Relaxed structures: Fm-3m BaF2(111) on I-42d CaGeN2(110)

5 cells of BaF2(111) on 3 of CaGeN2(110), with [1-21] along [1-10]; the film is strained by +2.0% and −2.6% in the plane and +0.4% along its normal. The learned potential PET-MAD placed the film on the substrate, for up to three pairs of terminations. DFT then relaxed up to 6 Å on each side of the interface, with the rest of the substrate held and the rest of the film rigid, and the same atoms of each slab alone.

The interface (30 Ba, 30 Ca, 60 F, 30 Ge and 60 N atoms), relaxed in r2SCAN+rVV10:
210
Lattice="-5.6585 5.2024 0 -4.3451 -10.4047 0 0 0 53.76" pbc="T T F"
N -5.556 -5.267 7.221
N -5.994 -0.065 7.221
N -0.773 -0.065 7.221
Ca -4.687 -7.963 7.347
Ca -5.125 -2.761 7.347
Ca -5.562 2.442 7.347
Ge -7.168 -5.051 7.857
Ge -7.606 0.151 7.857
Ge -2.385 0.151 7.857
N -8.142 -3.507 7.952
N -2.921 -3.507 7.952
N -3.359 1.696 7.952
N -7.731 -6.071 9.253
N -8.168 -0.868 9.253
N -2.948 -0.868 9.253
Ca -9.875 -5.144 9.448
Ca -4.654 -5.144 9.448
Ca -5.092 0.058 9.448
Ge -7.623 -2.608 9.51
Ge -2.403 -2.608 9.51
Ge -2.841 2.594 9.51
N -5.388 -8.238 9.746
N -5.826 -3.035 9.746
N -6.264 2.167 9.746
N -8.441 -3.062 11.11
N -3.22 -3.062 11.11
N -3.658 2.141 11.11
Ge -4.565 -7.796 11.381
Ca -7.34 -5.18 11.433
Ge -5.003 -2.594 11.381
Ca -7.777 0.023 11.433
Ca -2.557 0.023 11.433
Ge -5.441 2.609 11.381
N -5.146 -6.057 11.692
N -5.584 -0.855 11.692
N -0.363 -0.855 11.692
N -4.938 -8.66 13.003
N -5.376 -3.457 13.003
N -5.814 1.745 13.003
Ge -4.783 -5.202 13.308
Ca -7.612 -2.601 13.308
Ca -2.392 -2.601 13.308
Ge -5.221 0 13.308
Ge 0 0 13.308
Ca -2.829 2.601 13.308
N -8.215 -5.647 13.612
N -2.994 -5.647 13.612
N -3.432 -0.444 13.612
N -5.605 -5.647 14.925
N -6.043 -0.444 14.925
N -0.822 -0.444 14.925
Ca -4.564 -7.804 15.229
Ge -7.393 -5.202 15.229
Ge -2.173 -5.202 15.229
Ca -5.002 -2.601 15.229
Ge -2.61 0 15.229
Ca -5.44 2.601 15.229
N -7.986 -3.457 15.533
N -2.765 -3.457 15.533
N -3.203 1.745 15.533
N -7.767 -6.059 16.847
N -2.546 -6.059 16.847
N -2.984 -0.856 16.847
Ca -4.783 -5.202 17.151
Ge -7.612 -2.601 17.151
Ge -2.392 -2.601 17.151
Ca -5.221 0 17.151
Ca 0 0 17.151
Ge -2.829 2.601 17.151
N -5.386 -8.248 17.455
N -5.824 -3.046 17.455
N -6.261 2.157 17.455
N -8.434 -3.046 18.768
N -3.213 -3.046 18.768
N -3.651 2.157 18.768
Ge -4.564 -7.804 19.073
Ca -7.393 -5.202 19.073
Ca -2.173 -5.202 19.073
Ge -5.002 -2.601 19.073
Ca -2.61 0 19.073
Ge -5.44 2.601 19.073
N -5.157 -6.059 19.377
N -5.595 -0.856 19.377
N -0.374 -0.856 19.377
N -4.943 -8.647 20.671
N -5.277 -3.43 20.742
N -5.866 1.725 20.67
Ca -7.427 -2.478 20.941
Ge -4.372 -10.372 20.973
Ca -7.12 -7.812 20.97
Ge -4.763 -5.203 20.989
Ca -2.485 -2.694 20.989
Ge -5.244 -0.002 21.022
N -8.275 -5.73 21.303
N -2.977 -5.626 21.291
N -3.454 -0.468 21.268
N -5.615 -5.745 22.553
N -0.848 -0.312 22.622
N -6.061 -0.476 22.663
Ge -7.359 -5.204 22.833
Ca -5.383 2.836 22.771
Ca -4.344 -7.753 22.877
Ge -2.194 -5.242 22.947
Ge -2.658 -0.043 22.887
N -7.822 -3.44 23.063
Ca -4.869 -2.505 23.149
N -3.375 1.665 23.168
N -2.706 -3.508 23.26
Ge -6.953 -7.699 24.427
N -2.807 -6.224 24.435
N -3.209 -0.976 24.418
N -7.721 -6.048 24.476
Ge -7.414 -2.501 24.586
Ge -2.151 -2.46 24.656
Ca -5.053 0.522 24.834
Ca -5.636 5.151 24.893
N -5.363 -8.092 25.041
Ca -5.033 -5.439 24.959
N -6.085 2.773 25.056
N -6.016 -3.091 25.467
F -2.924 -3.136 26.337
F -6.274 -0.166 26.478
F -3.789 1.21 26.75
F -5.152 -5.923 27.146
F -9.534 -5.04 27.077
Ba -4.309 -1.274 27.705
Ba -5.721 -8.475 27.755
Ba -7.103 -4.369 27.796
Ba -5.619 2.823 27.772
Ba -2.748 -5.322 27.854
F -8.837 -2.559 28.632
F -1.909 -0.668 28.578
F -7.601 -6.817 28.671
F -4.671 -3.624 28.744
F -6.068 0.502 28.923
F -4.229 -1.217 30.446
F -5.692 -8.493 30.455
F -2.844 -5.364 30.493
F -7.106 -4.323 30.463
F -5.633 2.982 30.504
Ba -1.843 -0.539 31.344
Ba -3.309 -7.811 31.382
Ba -7.58 -6.773 31.38
Ba -4.703 -3.641 31.396
Ba -6.087 0.517 31.45
F -5.174 -6.096 32.295
F -9.438 -5.055 32.295
F -2.304 -2.974 32.295
F -6.568 -1.934 32.295
F -3.698 1.188 32.295
F -3.319 -7.798 34.068
F -7.583 -6.757 34.068
F -4.713 -3.636 34.068
F -1.844 -0.514 34.068
F -6.108 0.526 34.068
Ba -5.19 -6.079 34.966
Ba -9.454 -5.039 34.966
Ba -2.32 -2.958 34.966
Ba -6.584 -1.917 34.966
Ba -3.714 1.204 34.966
F -5.665 -8.523 35.863
F -2.796 -5.402 35.863
F -7.06 -4.361 35.863
F -4.19 -1.24 35.863
F -5.584 2.922 35.863
F -5.205 -6.064 37.636
F -9.469 -5.023 37.636
F -2.335 -2.942 37.636
F -6.599 -1.902 37.636
F -3.73 1.22 37.636
Ba -5.681 -8.507 38.534
Ba -2.812 -5.385 38.534
Ba -7.076 -4.345 38.534
Ba -4.206 -1.223 38.534
Ba -5.601 2.938 38.534
F -3.287 -7.83 39.431
F -7.552 -6.789 39.431
F -4.682 -3.668 39.431
F -1.812 -0.546 39.431
F -6.076 0.494 39.431
F -5.697 -8.491 41.204
F -2.827 -5.37 41.204
F -7.091 -4.329 41.204
F -4.221 -1.208 41.204
F -5.616 2.954 41.204
Ba -3.303 -7.818 42.114
Ba -7.567 -6.778 42.114
Ba -4.697 -3.656 42.114
Ba -1.827 -0.535 42.114
Ba -6.091 0.506 42.114
F -5.164 -6.103 43.032
F -9.428 -5.062 43.032
F -2.294 -2.981 43.032
F -6.558 -1.941 43.032
F -3.688 1.181 43.032
F -3.311 -7.808 44.761
F -7.575 -6.768 44.761
F -4.705 -3.646 44.761
F -1.835 -0.525 44.761
F -6.1 0.515 44.761
Ba -5.182 -6.091 45.679
Ba -9.446 -5.051 45.679
Ba -2.312 -2.97 45.679
Ba -6.576 -1.929 45.679
Ba -3.707 1.192 45.679
F -5.661 -8.527 46.514
F -2.791 -5.405 46.514
F -7.055 -4.365 46.514
F -4.185 -1.244 46.514
F -5.58 2.918 46.514

The strained slab of Fm-3m BaF2(111) alone (30 Ba and 60 F atoms), relaxed in r2SCAN+rVV10:
90
Lattice="-5.6585 5.2024 0 -4.3451 -10.4047 0 0 0 33.6" pbc="T T F"
F -5.198 -6.052 7.036
F -9.464 -5.012 7.04
F -2.328 -2.93 7.043
F -6.592 -1.889 7.037
F -3.724 1.231 7.041
Ba -5.683 -8.49 7.875
Ba -2.811 -5.369 7.873
Ba -7.077 -4.328 7.873
Ba -4.207 -1.207 7.874
Ba -5.602 2.955 7.877
F -3.286 -7.813 8.791
F -7.548 -6.771 8.792
F -4.68 -3.653 8.791
F -1.811 -0.531 8.793
F -6.075 0.511 8.791
F -5.697 -8.472 10.52
F -2.825 -5.349 10.519
F -7.09 -4.309 10.52
F -4.22 -1.19 10.518
F -5.616 2.972 10.519
Ba -3.299 -7.8 11.438
Ba -7.563 -6.759 11.438
Ba -4.694 -3.638 11.436
Ba -1.824 -0.517 11.439
Ba -6.088 0.524 11.439
F -5.162 -6.086 12.345
F -9.426 -5.045 12.345
F -2.292 -2.964 12.345
F -6.556 -1.924 12.345
F -3.686 1.198 12.345
F -3.307 -7.788 14.118
F -7.571 -6.747 14.118
F -4.702 -3.626 14.118
F -1.832 -0.505 14.118
F -6.096 0.536 14.118
Ba -5.178 -6.069 15.016
Ba -9.442 -5.029 15.016
Ba -2.308 -2.948 15.016
Ba -6.572 -1.907 15.016
Ba -3.703 1.214 15.016
F -5.654 -8.514 15.913
F -2.784 -5.392 15.913
F -7.048 -4.352 15.913
F -4.178 -1.23 15.913
F -5.573 2.932 15.913
F -5.193 -6.054 17.686
F -9.457 -5.013 17.686
F -2.324 -2.932 17.686
F -6.588 -1.892 17.686
F -3.718 1.23 17.686
Ba -5.67 -8.497 18.584
Ba -2.8 -5.376 18.584
Ba -7.064 -4.335 18.584
Ba -4.194 -1.214 18.584
Ba -5.589 2.948 18.584
F -3.276 -7.82 19.481
F -7.54 -6.779 19.481
F -4.67 -3.658 19.481
F -1.8 -0.537 19.481
F -6.064 0.504 19.481
F -5.685 -8.482 21.254
F -2.815 -5.36 21.254
F -7.08 -4.32 21.254
F -4.21 -1.198 21.254
F -5.604 2.964 21.254
Ba -3.291 -7.808 22.164
Ba -7.555 -6.768 22.164
Ba -4.685 -3.646 22.164
Ba -1.815 -0.525 22.164
Ba -6.079 0.515 22.164
F -5.152 -6.093 23.082
F -9.416 -5.053 23.082
F -2.282 -2.972 23.082
F -6.546 -1.931 23.082
F -3.677 1.19 23.082
F -3.299 -7.799 24.811
F -7.563 -6.758 24.811
F -4.693 -3.637 24.811
F -1.824 -0.515 24.811
F -6.088 0.525 24.811
Ba -5.17 -6.081 25.73
Ba -9.434 -5.041 25.73
Ba -2.3 -2.96 25.73
Ba -6.564 -1.919 25.73
Ba -3.695 1.202 25.73
F -5.649 -8.517 26.564
F -2.779 -5.396 26.564
F -7.043 -4.355 26.564
F -4.173 -1.234 26.564
F -5.568 2.928 26.564
